Relaxed surfaces of Pb2Ta2O7 (Fd-3m)

Miller indices refer to the conventional cell with roughly a = 10.6 Å. A slab's termination, or an adsorbate's site, needn't be the most stable one. Unless it was free, the lattice is the bulk crystal's, which may come from another functional.

A (111) slab (56 O, 16 Pb and 16 Ta atoms), relaxed in r2SCAN with the first 32 atoms held:
88
Lattice="7.581 0 0 0 13.1306 0 0 0 27.2797" pbc="T T F"
Ta 0 2.188 11.722
Ta 3.79 2.188 11.722
Pb 1.895 5.471 11.722
Ta 5.686 5.471 11.722
Ta 0 8.754 11.722
Ta 3.79 8.754 11.722
Ta 1.895 12.036 11.722
Pb 5.686 12.036 11.722
O 5.686 1.664 12.092
O 4.284 4.092 12.092
O 7.088 4.092 12.092
O 1.895 8.229 12.092
O 0.493 10.657 12.092
O 3.297 10.657 12.092
O 0.493 1.904 13.64
O 3.297 1.904 13.64
O 5.686 6.041 13.64
O 4.284 8.469 13.64
O 7.088 8.469 13.64
O 1.895 12.606 13.64
O 1.895 5.471 14.043
O 5.686 12.036 14.043
Ta 1.895 1.094 14.816
Pb 5.686 1.094 14.816
Pb 0 4.377 14.816
Pb 3.79 4.377 14.816
Pb 1.895 7.66 14.816
Ta 5.686 7.66 14.816
Pb 0 10.942 14.816
Pb 3.79 10.942 14.816
O 5.686 3.283 15.59
O 1.895 9.848 15.59
Pb 2.123 12.136 6.343
Pb 3.771 6.889 6.907
O 6.286 3.167 7.385
O 0.682 10.809 7.437
O 3.353 10.609 7.544
O 1.295 0.657 7.611
O 1.956 8.067 7.713
O 3.814 4.783 7.833
O 5.497 7.803 7.996
Pb 0.91 2.844 8.068
Ta 1.904 9.782 8.555
Ta 5.08 3.721 8.66
Pb 7.429 6.904 8.73
Pb 5.313 9.882 8.722
Pb 7.526 12.741 8.966
O 0.401 8.961 9.746
O 7.273 2.267 9.81
O 4.197 2.472 9.75
O 5.893 4.987 9.77
O 3.377 9.19 9.826
O 1.717 11.471 9.827
O 7.121 6.84 11.27
O 5.691 9.303 11.303
O 0.438 0.224 11.392
O 3.308 0.28 11.392
O 1.911 2.762 11.424
O 4.286 6.836 11.352
O 4.165 6.737 15.839
O 7.068 6.763 15.786
O 5.596 9.276 15.817
O 3.431 0.308 15.869
O 0.567 0.366 15.901
O 2.026 2.811 15.894
O 0.494 4.575 17.424
O 1.928 7.083 17.444
O 7.179 11.226 17.533
O 4.324 11.315 17.515
Ta 3.771 0.025 17.695
O 5.689 0.584 17.654
Ta 1.908 3.217 17.727
Ta 3.861 6.623 17.689
Pb 5.807 3.29 17.934
O 3.205 4.701 17.929
Pb 1.719 9.796 17.908
Ta 0.028 6.55 18.048
O 5.636 5.976 18.083
O 7.168 8.485 18.079
Ta 5.724 9.873 18.106
O 3.328 1.927 18.191
O 4.262 8.387 18.169
O 2.008 12.653 18.208
Ta 0.008 13.101 18.205
O 0.547 2 18.253
O 0.428 6.217 19.698
O 5.639 10.254 19.779
O 7.281 12.921 19.881

A (211) slab (70 O, 20 Pb and 20 Ta atoms), relaxed in r2SCAN with the first 38 atoms held:
110
Lattice="7.581 0 0 0 18.5695 0 0 0 25.8422" pbc="T T F"
O 1.895 11.203 11.302
O 1.895 15.845 11.302
O 4.284 3.466 11.542
O 7.088 3.466 11.542
O 4.284 17.393 11.542
O 7.088 17.393 11.542
Pb 0 6.19 11.827
Pb 3.79 6.19 11.827
Ta 0 15.475 11.827
Ta 3.79 15.475 11.827
O 0.493 8.914 12.112
O 3.297 8.914 12.112
O 0.493 13.556 12.112
O 3.297 13.556 12.112
O 5.686 1.177 12.351
O 5.686 15.104 12.351
O 1.895 0.774 12.921
Pb 1.895 3.095 12.921
Ta 5.686 3.095 12.921
O 1.895 5.416 12.921
Ta 1.895 12.38 12.921
Pb 5.686 12.38 12.921
O 5.686 5.013 13.491
O 5.686 9.656 13.491
O 0.493 11.203 13.73
O 3.297 11.203 13.73
O 0.493 15.845 13.73
O 3.297 15.845 13.73
Pb 0 0 14.015
Pb 3.79 0 14.015
Ta 0 9.285 14.015
Ta 3.79 9.285 14.015
O 4.284 2.724 14.3
O 7.088 2.724 14.3
O 4.284 7.366 14.3
O 7.088 7.366 14.3
O 1.895 8.914 14.54
O 1.895 13.556 14.54
O 2.446 9.991 6.546
Pb 5.743 1.042 7.172
O 7.337 16.024 7.482
O 4.937 14.52 7.616
O 0.886 7.407 7.677
O 4.059 2.3 7.843
O 7.372 2.408 7.78
O 3.356 7.272 7.89
Ta 2.236 8.924 7.901
Pb 5.541 6.028 8.315
Pb 1.748 15.641 8.582
Ta 5.911 15.741 8.59
Ta 1.882 6.2 8.764
O 1.789 13.511 8.821
Pb 7.539 12.051 8.875
O 5.464 17.601 8.984
O 0.518 4.916 9.116
O 3.298 4.892 9.093
Pb 3.92 12.951 9.059
O 0.832 9.664 9.186
O 5.681 3.736 9.365
O 3.342 9.515 9.442
Ta 7.505 3.032 9.527
Ta 3.853 3.019 9.551
O 7.073 1.141 10.048
O 1.881 2.667 9.992
O 4.302 15.11 10.022
O 7.1 15.055 9.954
O 4.17 1.153 10.197
O 5.7 6.942 10.234
O 1.86 7.214 10.334
O 6.202 11.634 10.568
Pb 1.919 0.181 10.716
Pb 5.566 9.373 10.69
Ta 5.651 0.029 10.76
Ta 1.895 9.421 10.851
Ta 1.895 15.338 14.991
Pb 1.919 6.009 15.126
Ta 5.651 6.16 15.082
Pb 5.566 15.386 15.152
O 6.202 13.125 15.274
O 1.86 17.545 15.509
O 4.17 5.037 15.646
O 5.7 17.817 15.608
O 7.073 5.049 15.794
O 4.302 9.65 15.82
O 1.881 3.522 15.851
O 7.1 9.704 15.888
Ta 3.853 3.17 16.291
Ta 7.505 3.158 16.315
O 3.342 15.245 16.4
O 5.681 2.454 16.477
O 0.518 1.274 16.726
O 3.298 1.297 16.749
O 0.832 15.095 16.656
Pb 3.92 11.808 16.783
O 5.464 7.158 16.858
O 1.789 11.248 17.021
Pb 7.539 12.708 16.967
Ta 1.882 18.56 17.078
Ta 5.911 9.019 17.252
Pb 1.748 9.119 17.26
Pb 5.541 0.162 17.527
Ta 2.236 15.835 17.941
O 4.059 3.89 17.999
O 3.356 17.487 17.952
O 7.372 3.782 18.062
O 4.937 10.24 18.227
O 0.886 17.352 18.165
O 7.337 8.735 18.36
Pb 5.743 5.148 18.671
O 2.446 14.769 19.296

A (111) slab (28 O, 8 Pb and 8 Ta atoms), relaxed in r2SCAN with the first 18 atoms held:
44
Lattice="7.581 0 0 -3.7905 6.5653 0 0 0 25.7322" pbc="T T F"
O 4.284 0.285 11.351
O 7.088 0.285 11.351
O 5.686 2.713 11.351
Ta 0 2.188 11.722
Ta 3.79 2.188 11.722
Pb -1.895 5.471 11.722
Ta 1.895 5.471 11.722
O 1.895 1.664 12.092
O 0.493 4.092 12.092
O 3.297 4.092 12.092
O -0.493 1.904 13.64
O 4.284 1.904 13.64
O 1.895 6.041 13.64
O -1.895 5.471 14.043
Pb 1.895 1.094 14.816
Ta 5.686 1.094 14.816
Pb 0 4.377 14.816
Pb 3.79 4.377 14.816
O 1.895 1.563 7.743
O 0.406 4.143 7.743
O 3.385 4.143 7.743
O 5.686 1.094 8.16
Pb -1.895 3.335 8.398
Pb -3.745 6.539 8.398
Pb -0.046 6.539 8.398
Ta 1.895 3.283 8.538
O -1.895 5.471 9.423
O 0.482 2.467 9.942
O 3.309 2.467 9.942
O 1.895 4.915 9.942
O 4.248 0.264 16.096
O 7.124 0.264 16.096
O 5.686 2.755 16.096
O 1.895 3.283 16.259
Ta 3.856 0.038 17.905
Ta 7.516 0.038 17.905
Ta 5.686 3.207 17.905
O 1.895 0.476 18.038
O -0.535 4.686 18.038
O 4.326 4.686 18.038
Pb 1.895 3.283 18.34
O -0.513 1.892 18.477
O 4.303 1.892 18.477
O 1.895 6.063 18.477

A (311) slab (56 O, 16 Pb and 16 Ta atoms), relaxed in r2SCAN with the first 32 atoms held:
88
Lattice="7.581 0 0 -3.7905 12.5716 0 0 0 27.8301" pbc="T T F"
O 5.686 0.571 11.701
O 0.493 7.304 11.911
O 3.297 7.304 11.911
O -1.895 8.869 11.878
O 0.493 2.732 12.72
O 3.297 2.732 12.72
Pb 0 0 12.913
Pb 3.79 0 12.913
Pb -1.895 6.286 12.913
Ta 1.895 6.286 12.913
O 0.493 9.84 13.107
O 3.297 9.84 13.107
O 5.686 3.703 13.949
O 0.493 5.268 13.915
O 3.297 5.268 13.915
O -1.895 12 14.125
O 1.895 7.726 14.302
Ta 0 3.429 14.53
Ta 3.79 3.429 14.53
Pb -1.895 9.714 14.53
Ta 1.895 9.714 14.53
O 1.895 11.703 14.757
O -1.895 7.429 14.934
O 4.284 1.589 15.144
O 7.088 1.589 15.144
O 1.895 3.155 15.111
O 0.493 9.589 15.952
O 3.297 9.589 15.952
Pb 1.895 0.571 16.146
Ta 5.686 0.571 16.146
Pb 0 6.857 16.146
Pb 3.79 6.857 16.146
Pb 2.234 8.986 5.963
Pb 4.424 6.469 6.154
O 4.489 8.661 6.631
O 2.3 6.854 6.791
O 0.134 4.046 7.269
O 2.284 2.476 7.511
O -1.337 6.987 7.55
O 1.395 9.899 7.618
O 5.779 2.174 8.112
Ta 0.229 2.472 8.162
Pb 0.736 6.17 8.254
Ta -2 8.694 8.264
O -1.833 10.604 8.325
Ta 3.84 2.057 8.425
O 0.694 0.54 8.578
O 3.524 0.321 8.821
Pb 1.818 11.297 9.152
O 4.265 8.416 9.524
O -0.493 8.506 9.531
Ta -1.981 11.961 9.698
O 0.524 3.068 9.879
O 3.487 2.928 10.007
O -3.306 10.985 10.676
O -0.487 10.995 10.71
O 1.913 9.449 10.751
O 1.881 0.91 11.068
Ta -0.01 9.13 11.278
Ta 3.741 9.091 11.342
Ta 1.905 2.909 11.406
Pb 5.725 2.696 11.453
O 1.922 4.809 11.587
O -0.448 4.186 16.231
O 4.306 4.179 16.222
O 0.44 12.18 17.077
O 3.329 12.179 17.118
O -1.904 10.421 17.214
O 5.681 1.923 17.542
Ta 5.635 3.898 17.888
O 5.657 6.021 17.872
Ta 0.001 10.409 17.867
Ta 3.773 10.382 17.861
Pb 1.713 4.055 17.955
O 1.811 6.383 17.999
O 1.884 9.893 18.29
O -0.363 8.485 18.605
O 4.111 8.456 18.581
O 1.852 1.436 18.725
O 4.209 3.718 19.003
O -0.432 3.8 18.959
Ta -1.911 7.487 19.075
O -0.306 11.272 19.435
Pb -0.09 0.893 19.462
Pb 3.824 1.012 19.459
O 4.1 11.213 19.452
Pb 1.863 7.847 19.563
O -1.918 7.007 20.744

A (331) slab (70 O, 20 Pb and 20 Ta atoms), relaxed in r2SCAN with the first 44 atoms held:
110
Lattice="7.581 0 0 3.7905 16.5223 0 0 0 27.0633" pbc="T T F"
O 1.895 1.495 11.299
Ta 3.79 0.87 11.447
Ta 7.581 0.87 11.447
Pb 5.686 9.131 11.447
Ta 9.476 9.131 11.447
O 5.686 0.244 11.594
O 3.297 7.94 12.235
O 8.074 7.94 12.235
O 5.686 14.158 12.209
O 9.476 13.479 12.369
O 4.284 2.496 12.504
O 7.088 2.496 12.504
Pb 1.895 3.913 12.677
Ta 5.686 3.913 12.677
Pb 3.79 12.174 12.677
Pb 7.581 12.174 12.677
O 4.284 5.331 12.849
O 7.088 5.331 12.849
O 5.686 10.87 12.984
O 9.476 10.191 13.144
O 4.284 16.409 13.119
O 7.088 16.409 13.119
O 5.686 7.582 13.759
Ta 3.79 6.957 13.906
Ta 7.581 6.957 13.906
Ta 5.686 15.218 13.906
Pb 9.476 15.218 13.906
O 1.895 6.332 14.054
O 5.686 3.723 14.669
O 4.284 14.027 14.694
O 7.088 14.027 14.694
O 1.895 3.044 14.829
O 3.297 8.583 14.963
O 8.074 8.583 14.963
Pb 3.79 1.739 15.136
Pb 7.581 1.739 15.136
Pb 5.686 10 15.136
Ta 9.476 10 15.136
O 3.297 11.418 15.309
O 8.074 11.418 15.309
O 5.686 0.435 15.444
O 4.284 5.974 15.578
O 7.088 5.974 15.578
O 5.686 16.278 15.604
Pb 3.965 15.987 7.097
Pb 7.406 15.987 7.097
O 3.311 7.495 7.383
O 8.061 7.495 7.383
Pb 5.686 8.771 7.362
O 1.895 0.878 7.471
O 3.274 10.175 7.748
O 8.097 10.175 7.748
Ta 9.476 8.572 7.825
O 9.476 16.019 8.074
O 4.273 3.877 8.241
O 7.099 3.877 8.241
O 5.686 14.716 8.247
Pb 1.895 2.735 8.812
O 5.686 11.074 8.826
O 9.476 12.103 9.008
Ta 5.686 3.078 9.169
Ta 3.72 11.355 9.155
Ta 7.651 11.355 9.155
Pb 3.824 5.97 9.322
Pb 7.548 5.97 9.322
O 5.686 8.205 9.364
O 9.476 8.285 9.705
O 4.282 1.739 9.818
O 7.09 1.739 9.818
O 1.895 5.139 9.913
O 4.257 13.032 9.961
O 7.115 13.032 9.961
Ta 5.686 14.473 10.125
Pb 9.476 14.645 10.093
O 4.247 15.744 10.45
O 7.125 15.744 10.45
O 5.686 4.172 10.702
O 3.364 10.36 10.717
O 8.008 10.36 10.717
O 9.476 13.754 16.192
Ta 5.686 4.989 16.365
Pb 1.895 5.31 16.412
Ta 3.79 13.006 16.371
Ta 7.582 13.006 16.371
O 5.686 12.382 16.55
O 9.476 9.743 17.066
O 4.164 3.624 17.265
O 7.208 3.624 17.265
O 4.228 14.67 17.433
O 7.144 14.67 17.433
Pb 9.476 15.829 17.401
O 0.262 1.008 17.621
O 3.529 1.008 17.621
Ta 5.686 15.869 17.625
O 1.895 7.028 17.945
O 5.686 5.797 17.999
O 5.686 8.922 17.975
O 3.249 12.128 17.987
O 8.122 12.128 17.987
Ta 3.788 2.481 18.602
Ta 7.583 2.481 18.602
Ta 9.476 10.733 18.605
Pb 3.884 7.677 18.909
Pb 7.487 7.677 18.909
Pb 5.686 10.877 18.942
O 1.895 2.911 19.088
O 5.686 2.323 19.257
O 5.686 16.388 19.334
O 3.334 9.914 19.519
O 8.037 9.914 19.519
